Relaxed structures from a DFT study of N on O's site in amorphous In-Ga-Zn oxide (In:Ga:Zn = 5:1:3)

They can include metastable forms and reference structures, such as a clean host or a free molecule. Learned potentials proposed many of the starting structures, and made any amorphous part.

A periodic cell (Ga8In40NO95Zn24, charge +1), relaxed in r2SCAN:
168
Lattice="12.9703 0 0 0 12.9703 0 0 0 12.9703" pbc="T T T"
In 3.659 5.049 0.147
Ga 4.84 8.325 0.091
O 11.698 9.711 0.105
O 7.663 1 0.229
O 10.845 3.459 0.199
O 3.329 2.898 0.267
O 3.486 9.512 0.363
O 12.801 12.192 0.555
O 5.462 12.048 0.691
In 6.175 2.864 0.764
Zn 0.806 0.786 0.878
In 9.186 2.265 0.854
O 9.182 11.274 0.895
O 0.936 7.809 1.002
O 9.719 8.049 1.234
O 5.552 4.923 1.251
In 7.404 12.253 1.405
O 0.74 2.642 1.503
In 7.228 6.236 1.549
In 11.026 12.183 1.548
O 5.766 7.809 1.643
O 12.245 5.679 1.716
Zn 12.092 3.708 1.763
O 9.22 5.486 1.808
In 12.76 9.395 1.9
O 10.449 1.086 1.964
O 2.501 0.464 2.122
O 2.985 4.994 2.226
Zn 3.033 9.393 2.245
O 5.06 1.885 2.314
In 2.843 2.729 2.327
O 7.753 2.963 2.298
In 9.22 9.701 2.351
In 4.416 12.56 2.361
O 1.43 10.416 2.479
In 1.191 6.353 2.613
In 10.631 6.827 2.793
O 7.329 10.457 2.834
O 11.11 10.565 2.913
O 2.878 7.6 3.135
O 7.879 0.193 3.241
In 4.675 6.019 3.195
Zn 5.838 9.193 3.199
O 4.343 10.534 3.268
O 11.008 3.376 3.391
O 12.426 7.87 3.404
In 1.392 12.185 3.421
In 8.913 4.301 3.554
O 6.967 5.703 3.617
O 12.447 12.897 3.58
Zn 11.233 1.508 3.735
In 6.684 1.827 3.799
O 9.209 8.231 3.814
O 0.798 4.875 4.082
O 5.207 12.968 4.268
O 2.764 2.728 4.42
O 5.293 7.761 4.474
Zn 11.973 4.508 4.643
O 10.208 5.712 4.577
In 7.751 11.68 4.637
O 8.248 2.967 4.945
In 11.574 11.62 5.02
Ga 2.217 4.38 5.135
O 3.742 5.482 5.128
O 2.571 12.335 5.113
Zn 6.969 6.931 5.159
In 3.173 7.809 5.182
Ga 12.73 8.375 5.186
O 0.161 10.168 5.187
In 3.856 1.233 5.422
In 4.588 11.178 5.382
Ga 9.513 8.868 5.481
O 9.657 10.762 5.462
O 10.883 0.887 5.614
O 6.539 10.318 5.575
O 5.778 2.257 5.707
O 1.099 7.279 5.726
Zn 9.239 1.732 6.09
O 11.094 8.105 6.103
O 3.167 9.768 6.069
O 8.118 0.011 6.281
Zn 7.037 3.741 6.308
O 8.086 8.061 6.409
O 11.634 4.488 6.515
In 1.547 11.136 6.567
O 6.619 5.575 6.672
In 10.457 6.171 6.688
O 12.689 12.08 6.923
O 1.734 4.44 6.96
O 5.123 12.454 7.04
O 3.033 1.238 7.236
O 3.424 7.266 7.201
Ga 7.078 9.521 7.173
In 6.57 0.984 7.301
Zn 11.962 0.978 7.275
In 4.585 5.604 7.295
Zn 9.283 11.851 7.335
O 8.09 2.523 7.526
In 1.444 6.574 7.732
Zn 2.664 2.937 7.941
O 0.57 1.938 7.982
O 4.483 3.723 8.024
In 12.739 3.823 8.084
In 3.444 9.176 8.139
O 5.573 9.419 8.118
O 8.518 10.287 8.08
O 9.305 5.389 8.187
O 1.246 8.677 8.27
O 2.697 11.308 8.377
O 10.564 12.699 8.439
In 7.4 6.159 8.626
In 3.942 0.095 8.709
Zn 12.211 11.577 8.726
O 11.074 2.545 8.815
O 12.826 5.682 8.99
O 11.028 7.658 8.967
O 5.405 6.687 9.111
In 9.003 3.358 9.235
O 5.828 1.156 9.26
In 9.622 9.105 9.368
O 2.525 5.714 9.455
O 7.829 7.936 9.626
O 7.125 4.288 9.728
Zn 10.904 6.003 9.839
In 12.876 8.522 9.822
O 11.522 10.162 9.839
O 3.057 1.857 9.862
In 5.178 3.166 9.87
Zn 5.654 8.623 9.868
In 0.779 1.41 10.043
Ga 10.245 0.462 10.133
N 11.548 1.797 10.066
O 0.549 12.234 10.113
O 8.711 1.462 10.223
O 3.681 9.196 10.2
Zn 4.052 6.334 10.437
In 2.419 10.911 10.467
Ga 1.125 5.406 10.605
O 0.434 3.629 10.691
O 10.133 4.495 10.684
O 3.968 12.252 10.99
In 7.023 0.742 11.131
O 0.642 7.144 11.186
O 4.851 4.69 11.319
O 7.181 11.682 11.319
Zn 11.524 3.226 11.363
O 0.991 9.789 11.381
O 9.292 9.263 11.51
O 10.488 12.277 11.53
Zn 6.785 4.925 11.573
Zn 7.692 8.135 11.595
In 12.372 11.223 11.689
O 5.507 2.028 11.808
O 6.006 9.089 11.825
In 3.545 1.234 11.868
Zn 5.405 11.066 11.932
Zn 8.935 11.176 11.882
O 10.98 6.717 12.038
O 1.452 1.247 12.059
O 3.762 7.019 12.289
O 7.743 6.426 12.438
Zn 2.041 8.35 12.372
O 1.566 5.134 12.512
Zn 1.304 3.218 12.61
Ga 10.521 8.408 12.607
O 7.931 3.714 12.653
In 9.587 5.183 12.658
Zn 12.856 6.451 12.926

A periodic cell (Ga8In40NO95Zn24, charge +1), relaxed in HSE06:
168
Lattice="12.9703 0 0 0 12.9703 0 0 0 12.9703" pbc="T T T"
In 3.705 5.029 0.102
Ga 4.825 8.3 0.093
O 11.713 9.718 0.123
O 7.666 0.958 0.208
O 10.864 3.452 0.204
O 3.343 2.89 0.25
O 3.467 9.471 0.385
O 12.784 12.232 0.537
In 6.245 2.771 0.712
O 5.506 11.991 0.736
In 9.224 2.211 0.776
Zn 0.865 0.784 0.853
O 5.688 4.808 0.909
O 9.175 11.254 0.916
O 0.927 7.809 1.021
O 9.757 8.065 1.269
In 7.425 12.244 1.439
O 0.798 2.645 1.504
In 11.027 12.153 1.529
In 7.17 6.157 1.562
Zn 12.146 3.699 1.728
O 5.692 7.748 1.669
O 9.183 5.476 1.837
O 12.264 5.668 1.752
In 12.745 9.379 1.928
O 10.409 1.032 1.966
O 2.523 0.461 2.13
O 3.108 5.048 2.199
O 5.103 1.878 2.279
In 2.898 2.749 2.303
O 7.816 2.912 2.266
Zn 3.002 9.415 2.258
In 4.429 12.567 2.349
In 9.225 9.687 2.387
O 1.392 10.426 2.502
In 1.208 6.359 2.598
In 10.622 6.817 2.784
O 7.352 10.438 2.877
O 11.101 10.568 2.916
O 2.824 7.632 3.202
Zn 5.814 9.218 3.202
O 7.832 0.174 3.276
In 4.608 6.165 3.263
O 4.321 10.559 3.27
O 11.106 3.313 3.375
O 12.403 7.863 3.423
In 1.412 12.2 3.42
In 9.089 4.141 3.47
O 6.714 5.744 3.577
O 12.465 12.857 3.609
Zn 11.248 1.44 3.726
In 6.69 1.848 3.777
O 9.227 8.209 3.836
O 0.864 4.892 4.063
O 5.15 0.022 4.256
O 2.822 2.774 4.383
O 10.226 5.639 4.512
O 5.229 7.872 4.547
Zn 12.056 4.481 4.609
In 7.772 11.671 4.668
O 8.266 2.99 4.921
In 11.578 11.583 5.022
O 2.538 12.339 5.129
Ga 2.251 4.394 5.151
O 3.726 5.541 5.179
Zn 6.888 6.948 5.156
In 3.111 7.856 5.244
Ga 12.684 8.335 5.214
O 0.121 10.12 5.239
In 3.856 1.259 5.4
In 4.565 11.205 5.377
Ga 9.493 8.845 5.507
O 9.662 10.738 5.469
O 10.858 0.867 5.606
O 6.516 10.387 5.618
O 5.801 2.262 5.674
O 1.067 7.275 5.78
Zn 9.224 1.735 6.097
O 11.046 8.016 6.12
O 3.152 9.805 6.103
O 8.116 0.007 6.31
Zn 7.039 3.76 6.279
O 8.026 8.087 6.386
O 11.625 4.418 6.462
In 10.407 6.059 6.581
In 1.526 11.137 6.569
O 6.629 5.594 6.682
O 12.671 12.053 6.923
O 1.72 4.434 6.956
O 5.084 12.505 7.014
O 3.028 1.316 7.192
O 3.406 7.299 7.244
Ga 7.061 9.54 7.185
In 6.558 0.998 7.273
Zn 11.953 0.954 7.253
In 4.6 5.662 7.295
Zn 9.278 11.845 7.366
O 8.075 2.55 7.524
In 1.431 6.589 7.771
O 0.529 1.919 7.984
Zn 2.699 2.993 7.969
O 4.514 3.78 8.013
In 12.74 3.808 8.037
O 5.566 9.45 8.141
O 8.535 10.259 8.084
O 9.321 5.418 8.169
In 3.438 9.212 8.168
O 1.251 8.683 8.315
O 2.669 11.35 8.384
O 10.563 12.713 8.449
In 7.408 6.163 8.649
In 3.896 0.141 8.656
Zn 12.207 11.593 8.746
O 11.062 2.57 8.836
O 12.813 5.645 8.963
O 5.417 6.714 9.099
O 11.059 7.708 9.091
O 5.812 1.17 9.22
In 8.997 3.355 9.255
O 2.495 5.709 9.45
In 9.623 9.109 9.408
O 7.843 7.926 9.647
O 3.015 1.841 9.813
In 5.267 3.185 9.815
O 7.159 4.322 9.764
Zn 10.9 5.985 9.769
Zn 5.653 8.645 9.883
In 12.882 8.558 9.86
O 11.52 10.193 9.873
In 0.743 1.423 10.042
Ga 10.249 0.475 10.14
N 11.525 1.831 10.055
O 0.536 12.255 10.133
O 8.695 1.446 10.199
O 3.689 9.266 10.211
Zn 4.05 6.307 10.4
In 2.414 10.957 10.475
Ga 1.119 5.408 10.619
O 0.442 3.638 10.725
O 10.13 4.519 10.675
O 3.959 12.274 11.019
In 7.017 0.71 11.091
O 4.813 4.654 11.226
O 0.638 7.145 11.187
Zn 11.529 3.268 11.349
O 7.178 11.669 11.285
O 1 9.817 11.384
O 9.292 9.253 11.542
O 10.475 12.292 11.54
Zn 7.694 8.109 11.617
Zn 6.731 4.892 11.681
In 12.366 11.233 11.696
In 3.549 1.274 11.8
O 5.527 2.006 11.762
O 6.006 9.072 11.852
Zn 5.408 11.07 11.938
Zn 8.928 11.173 11.898
O 1.47 1.26 12.033
O 10.986 6.705 12.124
O 3.783 6.999 12.257
Zn 2.033 8.35 12.373
O 1.592 5.147 12.522
O 7.757 6.409 12.476
Zn 1.334 3.226 12.604
O 8.024 3.644 12.595
Ga 10.533 8.409 12.631
In 9.58 5.173 12.66
Zn 12.856 6.45 12.938

A periodic cell (Ga8In40NO95Zn24, net moment 1 μB), relaxed in r2SCAN:
168
Lattice="12.9703 0 0 0 12.9703 0 0 0 12.9703" pbc="T T T"
Ga 4.867 8.324 0.063
O 11.703 9.645 0.05
O 7.705 1.02 0.227
In 3.68 5.04 0.159
O 3.382 2.884 0.292
O 10.838 3.511 0.277
O 3.518 9.52 0.327
O 12.763 12.172 0.547
O 5.448 12.093 0.683
In 6.185 2.871 0.786
Zn 0.835 0.731 0.915
In 9.191 2.296 0.906
O 9.191 11.31 0.894
O 0.961 7.802 0.996
O 5.585 4.945 1.247
O 9.691 8.047 1.218
In 7.399 12.277 1.397
O 0.749 2.616 1.525
In 7.26 6.26 1.557
O 5.827 7.851 1.603
In 11.032 12.235 1.611
O 12.252 5.698 1.73
Zn 12.12 3.716 1.844
O 9.232 5.488 1.836
In 12.752 9.402 1.85
O 10.492 1.158 2
O 2.51 0.434 2.167
O 3.02 4.967 2.238
Zn 3.051 9.38 2.207
O 5.093 1.87 2.328
In 2.864 2.696 2.34
O 7.764 3.006 2.337
In 9.212 9.729 2.323
O 1.445 10.401 2.409
In 4.429 12.555 2.394
In 1.226 6.361 2.609
In 10.615 6.854 2.811
O 7.326 10.501 2.837
O 11.108 10.56 2.889
O 2.933 7.587 3.091
O 7.91 0.229 3.218
In 4.703 5.997 3.204
Zn 5.859 9.204 3.17
O 4.341 10.518 3.258
O 12.401 7.919 3.374
In 1.377 12.12 3.434
O 11.078 3.448 3.528
O 12.457 12.91 3.533
In 8.938 4.34 3.626
O 6.969 5.725 3.629
Zn 11.231 1.552 3.795
In 6.717 1.844 3.825
O 9.167 8.261 3.784
O 0.835 4.859 4.034
O 5.262 12.928 4.286
O 2.778 2.68 4.424
O 5.306 7.79 4.46
Zn 11.991 4.735 4.7
O 10.197 5.786 4.655
In 7.74 11.762 4.656
O 8.277 2.988 5.003
In 11.56 11.71 5.05
Ga 2.247 4.345 5.092
O 3.759 5.464 5.098
Ga 12.742 8.486 5.132
O 0.202 10.289 5.121
O 2.609 12.326 5.082
Zn 6.954 6.949 5.184
In 3.185 7.806 5.155
Ga 9.485 8.956 5.424
O 9.628 10.833 5.434
In 4.603 11.138 5.38
In 3.851 1.192 5.479
O 10.845 0.798 5.573
O 1.113 7.368 5.608
O 6.572 10.359 5.607
O 5.729 2.27 5.669
O 11.102 8.317 6.063
O 3.154 9.761 6.064
O 8.126 0.078 6.321
Zn 9.339 1.913 6.305
Zn 6.963 3.778 6.279
O 8.116 8.088 6.401
O 12.161 5.3 6.545
In 1.576 11.215 6.569
O 6.517 5.602 6.66
In 10.463 6.442 6.834
O 1.766 4.388 6.903
O 12.713 12.128 6.955
O 5.045 12.517 7
O 3.325 7.194 7.168
Ga 7.079 9.521 7.197
In 6.532 0.996 7.296
Zn 11.851 1 7.341
O 2.879 1.174 7.253
In 4.484 5.546 7.323
Zn 9.267 11.896 7.35
O 7.848 2.591 7.57
In 1.271 6.439 7.592
O 10.654 2.691 7.787
Zn 2.548 2.897 7.965
O 4.424 3.648 8.029
In 12.437 3.817 7.962
O 9.227 5.382 8.075
In 3.359 9.08 8.112
O 5.529 9.386 8.075
O 8.521 10.309 8.09
O 0.429 2.025 8.171
O 1.174 8.529 8.217
O 2.706 11.247 8.379
O 10.593 12.688 8.473
In 7.348 6.134 8.601
In 3.906 0.083 8.725
Zn 12.243 11.55 8.735
O 10.982 7.556 8.866
In 9.026 3.379 9.113
O 12.789 5.503 9.137
O 5.355 6.665 9.109
O 5.81 1.111 9.283
In 9.633 9.076 9.33
O 2.482 5.657 9.419
O 7.815 7.928 9.562
O 7.135 4.295 9.749
In 12.908 8.47 9.831
Zn 5.591 8.6 9.832
O 11.542 10.076 9.785
O 3.063 1.802 9.903
In 5.2 3.15 9.858
Zn 10.991 5.989 9.96
O 0.607 12.15 10.116
Ga 10.283 0.453 10.157
In 0.854 1.364 10.166
O 8.772 1.483 10.165
O 3.617 9.102 10.168
Zn 3.985 6.299 10.423
In 2.433 10.867 10.483
N 11.742 1.478 10.641
O 10.19 4.386 10.637
Ga 1.127 5.307 10.614
O 0.478 3.53 10.89
O 3.998 12.195 10.968
In 7.092 0.77 11.113
O 0.615 7.072 11.19
O 4.84 4.673 11.31
O 7.184 11.707 11.342
O 0.994 9.733 11.381
Zn 11.54 3.166 11.452
Zn 7.668 8.099 11.526
O 9.281 9.212 11.472
O 10.453 12.14 11.463
Zn 6.77 4.921 11.578
In 12.367 11.197 11.68
O 5.559 2.031 11.812
O 6.003 9.092 11.767
In 3.638 1.181 11.908
Zn 5.418 11.075 11.933
Zn 8.908 11.114 11.888
O 10.95 6.675 11.997
O 1.596 1.11 12.153
O 3.781 7.012 12.287
O 7.753 6.419 12.425
Zn 2.062 8.311 12.363
O 1.61 5.137 12.549
In 9.573 5.151 12.646
Ga 10.496 8.368 12.588
Zn 1.35 3.18 12.672
O 7.932 3.717 12.666
Zn 12.891 6.414 12.942

A periodic cell (Ga8In40NO95Zn24, net moment 1 μB), relaxed in HSE06:
168
Lattice="12.9703 0 0 0 12.9703 0 0 0 12.9703" pbc="T T T"
In 3.719 5.018 0.104
Ga 4.849 8.294 0.068
O 11.733 9.64 0.057
O 7.702 0.985 0.224
O 3.38 2.881 0.27
O 10.861 3.502 0.288
O 3.503 9.48 0.349
O 12.746 12.216 0.521
In 6.258 2.772 0.738
O 5.495 12.029 0.731
Zn 0.886 0.732 0.89
In 9.226 2.253 0.854
O 5.722 4.82 0.878
O 9.189 11.289 0.907
O 0.955 7.802 1.005
O 9.759 8.055 1.246
In 7.422 12.259 1.429
O 0.798 2.625 1.523
In 7.2 6.162 1.569
O 5.734 7.765 1.64
In 11.042 12.205 1.603
O 12.264 5.697 1.749
Zn 12.169 3.717 1.822
O 9.2 5.479 1.871
In 12.738 9.381 1.878
O 10.445 1.099 2.014
O 2.525 0.439 2.172
O 3.143 5.036 2.198
Zn 3.023 9.415 2.22
O 5.127 1.87 2.294
In 2.911 2.724 2.312
O 7.825 2.975 2.322
In 9.222 9.709 2.34
O 1.405 10.421 2.418
In 4.437 12.57 2.376
In 1.234 6.378 2.595
In 10.605 6.845 2.822
O 7.354 10.477 2.868
O 11.105 10.549 2.879
O 2.866 7.637 3.162
Zn 5.839 9.23 3.18
O 7.846 0.21 3.253
In 4.627 6.163 3.261
O 4.325 10.549 3.259
O 12.394 7.905 3.395
In 1.39 12.14 3.43
O 11.157 3.396 3.519
O 12.46 12.87 3.549
In 9.108 4.207 3.577
O 6.728 5.757 3.581
Zn 11.251 1.497 3.789
In 6.721 1.872 3.806
O 9.176 8.243 3.793
O 0.882 4.886 4.01
O 5.179 12.968 4.276
O 2.821 2.74 4.381
O 5.243 7.898 4.532
O 10.222 5.735 4.618
Zn 12.044 4.734 4.68
In 7.777 11.752 4.685
O 8.303 3.001 4.994
Ga 2.261 4.374 5.106
O 3.729 5.532 5.136
In 11.566 11.692 5.073
O 2.562 12.339 5.1
Zn 6.88 6.961 5.176
In 3.121 7.86 5.218
Ga 12.708 8.456 5.161
O 0.166 10.252 5.165
In 3.842 1.233 5.438
Ga 9.461 8.934 5.437
O 9.636 10.812 5.433
In 4.581 11.179 5.372
O 10.839 0.777 5.577
O 5.749 2.282 5.638
O 6.547 10.429 5.633
O 1.079 7.363 5.682
O 11.062 8.259 6.071
O 3.145 9.805 6.095
O 8.13 0.076 6.35
Zn 9.334 1.914 6.33
Zn 6.984 3.796 6.259
O 8.053 8.117 6.371
O 12.127 5.228 6.533
In 1.553 11.213 6.571
O 6.525 5.617 6.66
In 10.473 6.388 6.837
O 1.761 4.401 6.904
O 12.696 12.101 6.968
O 5.032 12.543 6.989
O 2.903 1.253 7.203
O 3.332 7.237 7.207
Ga 7.06 9.544 7.192
In 6.518 1.01 7.264
Zn 11.835 0.986 7.343
In 4.507 5.598 7.299
Zn 9.251 11.886 7.39
O 7.82 2.608 7.583
In 1.304 6.446 7.647
O 10.631 2.692 7.805
Zn 2.585 2.947 7.984
O 4.449 3.713 8.025
In 12.43 3.797 7.968
O 9.194 5.377 8.042
In 3.372 9.126 8.138
O 5.532 9.422 8.1
O 8.534 10.274 8.09
O 0.392 2.006 8.17
O 1.197 8.542 8.255
O 2.681 11.297 8.384
O 10.586 12.686 8.491
In 7.348 6.135 8.621
In 3.874 0.122 8.67
Zn 12.226 11.547 8.757
O 10.981 7.548 8.879
In 9.022 3.386 9.124
O 12.792 5.487 9.117
O 5.368 6.691 9.092
O 5.791 1.132 9.249
In 9.63 9.048 9.345
O 2.455 5.672 9.416
O 7.824 7.911 9.59
O 3.001 1.771 9.845
In 5.31 3.178 9.794
O 7.17 4.328 9.801
In 12.916 8.49 9.838
Zn 5.603 8.618 9.848
O 11.533 10.059 9.797
Zn 11.03 6.003 9.997
O 0.584 12.152 10.135
Ga 10.272 0.446 10.172
In 0.824 1.359 10.157
O 8.758 1.469 10.157
O 3.638 9.176 10.177
Zn 3.995 6.273 10.383
In 2.431 10.909 10.485
N 11.725 1.483 10.649
O 10.199 4.399 10.627
Ga 1.12 5.312 10.619
O 0.478 3.538 10.887
O 3.989 12.217 10.998
In 7.085 0.742 11.084
O 4.795 4.633 11.213
O 0.581 7.069 11.182
O 7.182 11.695 11.314
Zn 11.547 3.194 11.442
O 1.008 9.748 11.368
O 9.29 9.191 11.489
O 10.447 12.123 11.461
Zn 7.676 8.068 11.553
Zn 6.713 4.885 11.697
In 12.366 11.191 11.688
In 3.632 1.23 11.826
O 5.573 2.008 11.774
O 6.01 9.068 11.806
Zn 5.42 11.078 11.941
Zn 8.902 11.097 11.896
O 10.949 6.661 12.031
O 1.606 1.127 12.123
O 3.79 6.993 12.25
Zn 2.057 8.32 12.364
O 1.625 5.144 12.541
O 7.777 6.398 12.468
O 8.032 3.639 12.617
Ga 10.517 8.366 12.6
Zn 1.369 3.186 12.658
In 9.571 5.132 12.656
Zn 12.894 6.409 12.95

A periodic cell (Ga8In40NO95Zn24, charge -1), relaxed in r2SCAN:
168
Lattice="12.9703 0 0 0 12.9703 0 0 0 12.9703" pbc="T T T"
Zn 12.808 1.066 0.137
Ga 4.874 8.347 0.086
O 11.733 9.582 0.084
O 7.791 0.953 0.212
In 3.685 5.036 0.207
O 10.794 3.588 0.274
O 3.428 2.883 0.359
O 3.497 9.504 0.367
O 12.764 12.147 0.587
O 5.539 11.989 0.72
In 6.206 2.859 0.809
In 9.238 2.279 0.854
O 9.171 11.251 0.918
O 0.976 7.785 1.024
O 9.664 8.03 1.245
O 5.571 4.946 1.327
O 0.571 2.604 1.371
In 7.446 12.297 1.486
In 7.249 6.278 1.592
O 5.883 7.903 1.597
In 11.015 12.147 1.646
O 12.241 5.726 1.748
Zn 12.051 3.764 1.83
O 10.646 1.153 1.855
O 9.209 5.505 1.851
In 12.766 9.374 1.896
O 2.689 0.498 2.167
O 5.323 1.713 2.308
In 2.58 2.657 2.282
O 7.859 2.97 2.332
O 2.955 4.95 2.254
Zn 3.053 9.4 2.255
In 9.184 9.694 2.372
In 4.527 12.559 2.419
O 1.43 10.38 2.523
In 1.214 6.362 2.658
In 10.608 6.848 2.84
O 7.344 10.513 2.922
O 11.101 10.485 2.908
O 2.947 7.572 3.106
In 4.688 5.929 3.249
Zn 5.878 9.199 3.188
In 1.357 12.286 3.175
O 8.081 0.205 3.302
O 4.378 10.506 3.274
O 12.413 7.886 3.417
O 11.052 3.414 3.525
In 8.936 4.327 3.625
O 12.406 12.866 3.561
O 6.97 5.702 3.664
Zn 11.212 1.513 3.757
In 6.81 1.807 3.843
O 9.145 8.217 3.828
O 0.813 4.804 4.037
O 5.356 12.89 4.337
O 2.748 2.668 4.373
O 5.315 7.766 4.464
Zn 11.969 4.68 4.714
O 10.198 5.754 4.663
In 7.815 11.745 4.751
O 2.579 12.357 4.95
O 8.281 2.99 5.031
Ga 2.234 4.316 5.101
O 3.745 5.432 5.125
In 11.571 11.693 5.112
Zn 6.962 6.946 5.211
In 3.207 7.821 5.159
Ga 12.746 8.453 5.182
O 0.156 10.242 5.233
In 3.843 1.178 5.408
In 4.634 11.133 5.383
Ga 9.495 8.934 5.461
O 9.661 10.793 5.452
O 10.84 0.816 5.584
O 1.138 7.328 5.601
O 5.734 2.254 5.661
O 6.596 10.354 5.657
O 11.099 8.255 6.084
O 3.157 9.786 6.052
Zn 9.357 1.924 6.329
Zn 6.952 3.768 6.303
O 8.173 0.05 6.438
O 8.118 8.089 6.448
O 12.162 5.26 6.543
In 1.59 11.299 6.484
O 6.504 5.595 6.68
O 1.763 4.357 6.921
In 10.467 6.396 6.856
O 12.713 12.166 6.981
O 5.054 12.481 7.035
O 2.904 1.164 7.211
O 3.359 7.218 7.166
Ga 7.104 9.537 7.249
In 6.516 0.989 7.289
Zn 11.837 1.023 7.368
In 4.48 5.549 7.37
O 7.857 2.571 7.587
In 1.303 6.44 7.586
Zn 9.282 12.023 7.636
O 10.685 2.727 7.808
Zn 2.57 2.862 7.986
O 4.437 3.642 8.042
In 12.489 3.826 8
O 9.198 5.348 8.058
In 3.343 9.12 8.103
O 5.533 9.392 8.097
O 8.558 10.339 8.132
O 0.435 2.003 8.218
O 1.187 8.508 8.216
O 2.673 11.271 8.358
In 7.35 6.127 8.615
In 3.906 0.087 8.73
O 10.686 12.818 8.67
Zn 12.266 11.562 8.76
O 10.97 7.542 8.874
In 9.031 3.365 9.126
O 12.815 5.569 9.108
O 5.365 6.663 9.148
O 5.851 1.104 9.293
O 2.519 5.685 9.408
In 9.65 9.075 9.361
O 7.826 7.928 9.557
O 7.123 4.276 9.751
In 12.925 8.457 9.826
Zn 5.556 8.607 9.847
O 11.568 10.053 9.763
O 3.122 1.813 9.903
In 5.168 3.106 9.888
Zn 11.017 6.008 9.993
In 0.774 1.37 10.206
O 3.596 9.124 10.162
O 0.609 12.143 10.15
O 8.905 1.521 10.284
Ga 10.462 0.524 10.457
Zn 4.004 6.288 10.466
In 2.417 10.887 10.48
O 10.179 4.416 10.628
Ga 1.153 5.341 10.592
O 0.473 3.587 10.788
O 3.99 12.194 10.99
In 7.153 0.78 11.105
O 0.619 7.073 11.209
O 7.174 11.703 11.228
N 11.881 1.363 11.306
O 4.825 4.643 11.342
Zn 11.533 3.222 11.39
O 1 9.721 11.386
Zn 7.645 8.079 11.516
O 9.268 9.172 11.497
O 10.416 11.961 11.463
Zn 6.755 4.902 11.571
In 12.359 11.152 11.717
O 5.574 1.982 11.844
O 5.994 9.098 11.765
Zn 5.45 11.103 11.92
Zn 8.824 11.07 11.909
In 3.632 1.164 11.96
O 10.949 6.669 12.017
O 1.607 1.179 12.149
O 3.807 7.008 12.318
O 7.716 6.407 12.434
Zn 2.065 8.324 12.396
O 1.636 5.125 12.522
Zn 1.39 3.188 12.591
Ga 10.484 8.354 12.624
O 7.895 3.705 12.668
In 9.533 5.171 12.655
Zn 12.9 6.411 12.958
